Relaxed structures from a DFT study of a free-standing (-111) film of 5 cation layers cut from monoclinic (P21/c) ZrO2; with 1 × (3 O replaced by 2 N) on each face per 44 Å² cell

They can include metastable forms, forms that only their symmetry keeps from distorting, and reference structures, such as a clean host or a free molecule. Many lattices were held, and may come from another functional. Learned potentials proposed many of the starting structures, and made any amorphous part.

A film (4 N, 34 O and 20 Zr atoms), relaxed in r2SCAN+rVV10:
58
Lattice="6.7597 0 0 3.2553 6.5656 0 0 0 28.5" pbc="T T F"
O 0.36 0.095 7.042
O 5.603 3.663 7.023
O 3.406 2.517 7.547
O 7.356 6.516 7.589
Zr 3.824 4.698 7.697
Zr 5.414 1.639 7.794
Zr 2.08 0.996 8.079
Zr 6.987 4.555 8.333
N 7.33 2.356 8.547
N 5.198 5.506 8.868
O 9.034 4.781 9.029
O 5.091 1.842 9.765
O 2.364 1.195 10.197
O 6.917 4.317 10.455
Zr 7.129 2.102 10.672
O 0.164 0.072 10.957
Zr 5.382 5.731 11.019
Zr 8.883 5.055 11.148
O 4.05 4.145 11.19
Zr 3.857 2.123 11.44
O 7.362 6.473 11.759
O 1.891 3.029 11.934
O 5.786 2.317 12.287
O 5.173 6.064 13.033
O 9.113 5.297 13.374
O 3.626 1.874 13.58
Zr 7.13 6.224 13.905
O 6.936 4.191 14.106
Zr 2.115 3.286 14.183
Zr 5.618 2.616 14.316
O 7.557 1.712 14.394
Zr 3.859 6.244 14.595
O 4.107 4.029 14.92
O 5.38 0.606 15.126
O 5.815 6.404 15.467
O 1.947 3.584 16.212
O 5.842 2.873 16.566
O 3.626 5.995 16.741
Zr 3.876 3.779 17.059
O 3.683 1.758 17.31
Zr 5.609 0.847 17.352
Zr 2.351 0.171 17.481
O 7.57 5.83 17.543
Zr 7.364 3.801 17.827
O 0.816 1.586 18.045
O 5.369 4.707 18.303
O 2.642 4.061 18.735
O 5.459 1.121 19.471
N 2.535 0.397 19.632
N 7.163 3.547 19.953
Zr 0.746 1.349 20.166
Zr 5.654 4.907 20.421
Zr 2.319 4.265 20.705
Zr 3.909 1.206 20.803
O 3.633 5.952 20.911
O 4.328 3.386 20.952
O 2.13 2.24 21.477
O 7.373 5.808 21.458

A film (4 N, 34 O and 20 Zr atoms), relaxed in r2SCAN+rVV10:
58
Lattice="6.7597 0 0 3.2553 6.5656 0 0 0 28.4" pbc="T T F"
N 0.328 0.155 7.049
O 5.688 3.598 6.994
O 3.392 2.495 7.392
O 7.309 6.512 7.535
Zr 3.822 4.702 7.62
Zr 5.455 1.568 7.676
Zr 2.1 0.939 7.962
Zr 6.992 4.566 8.262
O 7.387 2.39 8.549
N 5.23 5.479 8.81
O 9.034 4.739 8.976
O 5.168 1.823 9.681
O 2.366 1.19 10.128
O 6.933 4.271 10.394
Zr 7.148 2.065 10.654
O 0.185 0.04 10.892
Zr 5.402 5.705 10.94
O 4.074 4.11 11.133
Zr 8.899 5.018 11.074
Zr 3.886 2.088 11.344
O 7.383 6.447 11.674
O 1.909 3.001 11.878
O 5.822 2.263 12.224
O 5.196 6.056 12.961
O 9.134 5.277 13.307
O 3.657 1.855 13.496
Zr 7.151 6.205 13.829
O 6.956 4.167 14.021
Zr 2.143 3.265 14.112
O 7.583 1.693 14.34
Zr 5.639 2.597 14.256
Zr 3.883 6.225 14.522
O 4.13 4.009 14.85
O 5.4 0.588 15.058
O 5.843 6.374 15.397
O 1.968 3.578 16.142
O 5.865 2.86 16.494
O 3.651 5.981 16.671
Zr 3.896 3.767 16.991
O 3.705 1.744 17.233
Zr 5.634 0.832 17.28
Zr 2.376 0.158 17.408
O 7.594 5.818 17.48
Zr 7.387 3.787 17.757
O 0.84 1.573 17.973
O 5.392 4.693 18.233
O 2.665 4.044 18.666
O 5.482 1.114 19.398
N 2.558 0.386 19.56
N 7.185 3.536 19.883
Zr 0.769 1.338 20.095
Zr 5.675 4.895 20.35
Zr 2.339 4.255 20.637
Zr 3.932 1.196 20.73
O 3.654 5.943 20.84
O 4.35 3.377 20.884
O 2.153 2.23 21.406
O 7.395 5.797 21.386

A film (4 N, 34 O and 20 Zr atoms), relaxed in r2SCAN+rVV10:
58
Lattice="6.7597 0 0 3.2553 6.5656 0 0 0 28.4" pbc="T T F"
O 0.37 0.08 6.995
O 5.613 3.648 6.976
O 3.417 2.501 7.5
O 7.366 6.5 7.541
Zr 5.427 1.623 7.744
Zr 3.833 4.682 7.651
Zr 2.091 0.981 8.032
Zr 6.996 4.54 8.287
N 7.341 2.34 8.498
N 5.207 5.49 8.822
O 9.043 4.763 8.983
O 5.103 1.825 9.716
O 2.375 1.179 10.149
O 6.927 4.299 10.409
Zr 7.14 2.085 10.623
O 0.174 0.054 10.904
Zr 5.39 5.715 10.978
O 4.062 4.126 11.148
Zr 8.893 5.039 11.101
Zr 3.874 2.101 11.391
O 7.372 6.454 11.714
O 1.903 3.009 11.887
O 5.801 2.291 12.241
O 5.18 6.059 12.989
O 9.128 5.278 13.324
O 3.639 1.854 13.532
Zr 7.141 6.205 13.864
O 6.947 4.17 14.046
Zr 2.132 3.268 14.118
Zr 5.63 2.592 14.272
O 7.576 1.697 14.361
Zr 3.868 6.227 14.558
O 4.117 4.009 14.88
O 5.395 0.585 15.078
O 5.826 6.367 15.427
O 1.953 3.6 16.15
O 5.863 2.859 16.512
O 3.639 5.985 16.716
Zr 3.89 3.769 17.025
O 3.7 1.747 17.247
Zr 5.63 0.842 17.35
Zr 2.361 0.171 17.44
O 7.585 5.817 17.505
Zr 7.39 3.79 17.717
O 0.846 1.602 18.003
O 5.392 4.675 18.256
O 2.618 4 18.683
O 5.488 1.11 19.437
N 2.558 0.361 19.574
O 7.158 3.538 19.832
Zr 0.795 1.288 20.166
Zr 5.647 4.927 20.37
Zr 2.35 4.197 20.688
Zr 3.892 1.215 20.8
O 4.41 3.35 20.84
O 3.738 5.88 20.903
N 2.119 2.252 21.424
O 7.382 5.708 21.358

A film (4 N, 34 O and 20 Zr atoms), relaxed in r2SCAN+rVV10:
58
Lattice="6.7597 0 0 3.2553 6.5656 0 0 0 28.3" pbc="T T F"
N 0.327 0.093 6.98
O 5.616 3.676 6.996
O 3.339 2.517 7.274
Zr 5.495 1.576 7.649
Zr 3.795 4.681 7.559
O 7.308 6.502 7.616
Zr 2.066 1.011 7.905
Zr 7.012 4.524 8.272
N 7.366 2.389 8.485
O 5.18 5.471 8.807
O 9.052 4.72 8.949
O 5.111 1.823 9.652
O 2.37 1.137 10.098
O 6.894 4.331 10.356
Zr 7.14 2.077 10.567
O 0.172 0.048 10.86
Zr 8.891 5.031 11.044
Zr 5.379 5.736 10.964
O 4.063 4.134 11.073
Zr 3.88 2.104 11.304
O 7.379 6.457 11.674
O 1.902 3.018 11.815
O 5.797 2.311 12.186
O 5.189 6.033 12.943
O 9.133 5.276 13.277
O 3.637 1.859 13.469
Zr 7.16 6.214 13.799
O 6.956 4.18 14.013
Zr 2.137 3.263 14.089
Zr 5.629 2.609 14.211
O 7.569 1.692 14.287
Zr 3.858 6.225 14.502
O 4.128 4.013 14.831
O 5.391 0.596 15.023
O 5.83 6.406 15.358
O 1.968 3.561 16.114
O 5.863 2.853 16.485
O 3.64 5.98 16.626
Zr 3.885 3.767 16.995
O 3.7 1.737 17.227
Zr 2.385 0.134 17.337
Zr 5.632 0.841 17.257
O 7.592 5.823 17.44
Zr 7.383 3.794 17.733
O 0.87 1.54 17.945
O 5.394 4.734 18.202
O 2.653 4.047 18.648
O 5.471 1.154 19.351
O 2.584 0.401 19.493
N 7.158 3.484 19.815
Zr 0.752 1.348 20.028
Zr 5.7 4.861 20.395
Zr 3.969 1.192 20.742
Zr 2.272 4.295 20.65
O 3.711 5.936 20.683
O 4.425 3.356 21.027
O 2.148 2.196 21.304
N 7.438 5.779 21.32

A film (4 N, 34 O and 20 Zr atoms), relaxed in r2SCAN+rVV10:
58
Lattice="6.7597 0 0 3.2553 6.5656 0 0 0 28.4" pbc="T T F"
O 0.417 0.084 7.016
N 5.608 3.678 7.029
O 3.304 2.537 7.441
Zr 3.853 4.624 7.586
O 7.32 6.534 7.633
Zr 5.476 1.674 7.738
Zr 2.093 1.02 8.028
Zr 6.999 4.545 8.292
N 7.36 2.343 8.554
O 5.165 5.514 8.871
O 9.074 4.725 8.999
O 5.091 1.896 9.724
O 2.387 1.155 10.161
O 6.886 4.34 10.407
Zr 7.135 2.102 10.643
O 0.174 0.073 10.909
Zr 5.387 5.742 11.029
Zr 8.892 5.051 11.073
O 4.064 4.16 11.16
Zr 3.875 2.131 11.387
O 7.385 6.475 11.73
O 1.901 3.038 11.875
O 5.795 2.323 12.259
O 5.194 6.068 13.002
O 9.136 5.301 13.342
O 3.637 1.883 13.542
Zr 7.169 6.236 13.859
O 6.956 4.204 14.072
Zr 2.139 3.293 14.154
Zr 5.633 2.633 14.284
O 7.574 1.718 14.358
Zr 3.863 6.249 14.562
O 4.133 4.039 14.895
O 5.395 0.619 15.089
O 5.837 6.42 15.42
O 1.972 3.592 16.177
O 5.868 2.879 16.55
O 3.645 6.006 16.689
Zr 3.89 3.795 17.06
Zr 5.637 0.865 17.32
O 3.705 1.763 17.286
Zr 2.391 0.161 17.397
O 7.597 5.85 17.507
Zr 7.389 3.821 17.797
O 0.876 1.566 18.007
O 5.4 4.76 18.266
O 2.659 4.073 18.712
O 5.479 1.178 19.414
O 2.592 0.427 19.555
N 7.165 3.509 19.879
Zr 0.76 1.373 20.09
Zr 5.707 4.887 20.458
Zr 2.278 4.32 20.714
O 3.718 5.961 20.746
Zr 3.977 1.217 20.804
O 4.431 3.381 21.089
O 2.155 2.22 21.367
N 7.445 5.804 21.384

A film (4 N, 34 O and 20 Zr atoms), relaxed in r2SCAN+rVV10:
58
Lattice="6.7597 0 0 3.2553 6.5656 0 0 0 28.3" pbc="T T F"
N 0.319 0.098 6.995
O 5.608 3.681 7.011
O 3.331 2.521 7.29
Zr 3.786 4.685 7.575
O 7.3 6.506 7.631
Zr 5.487 1.58 7.663
Zr 2.058 1.014 7.922
Zr 7.002 4.529 8.288
N 7.358 2.393 8.5
O 5.171 5.474 8.824
O 9.042 4.725 8.964
O 5.104 1.824 9.666
O 2.362 1.139 10.114
O 6.885 4.334 10.372
Zr 7.132 2.08 10.581
O 0.164 0.051 10.873
Zr 5.37 5.738 10.985
O 4.054 4.136 11.09
Zr 8.883 5.036 11.06
Zr 3.875 2.104 11.318
O 7.369 6.458 11.694
O 1.893 3.02 11.831
O 5.789 2.311 12.201
O 5.175 6.037 12.963
O 9.126 5.275 13.291
O 3.629 1.86 13.482
Zr 7.148 6.212 13.823
O 6.945 4.179 14.027
Zr 2.131 3.262 14.083
Zr 5.619 2.603 14.229
O 7.563 1.694 14.303
Zr 3.845 6.227 14.528
O 4.115 4.01 14.855
O 5.384 0.593 15.035
O 5.816 6.404 15.381
O 1.953 3.579 16.115
O 5.861 2.851 16.492
O 3.63 5.986 16.662
Zr 3.876 3.77 17.021
O 3.693 1.743 17.239
Zr 5.627 0.849 17.317
Zr 2.367 0.147 17.367
O 7.577 5.822 17.447
Zr 7.387 3.799 17.68
O 0.873 1.569 17.973
O 5.391 4.711 18.221
O 2.608 4.03 18.656
O 5.467 1.139 19.376
O 2.572 0.369 19.504
O 7.128 3.478 19.742
Zr 0.776 1.3 20.1
Zr 5.661 4.859 20.415
Zr 2.23 4.28 20.685
O 3.76 5.861 20.741
Zr 3.924 1.22 20.805
O 4.596 3.258 21.045
N 2.114 2.252 21.305
N 7.405 5.694 21.297
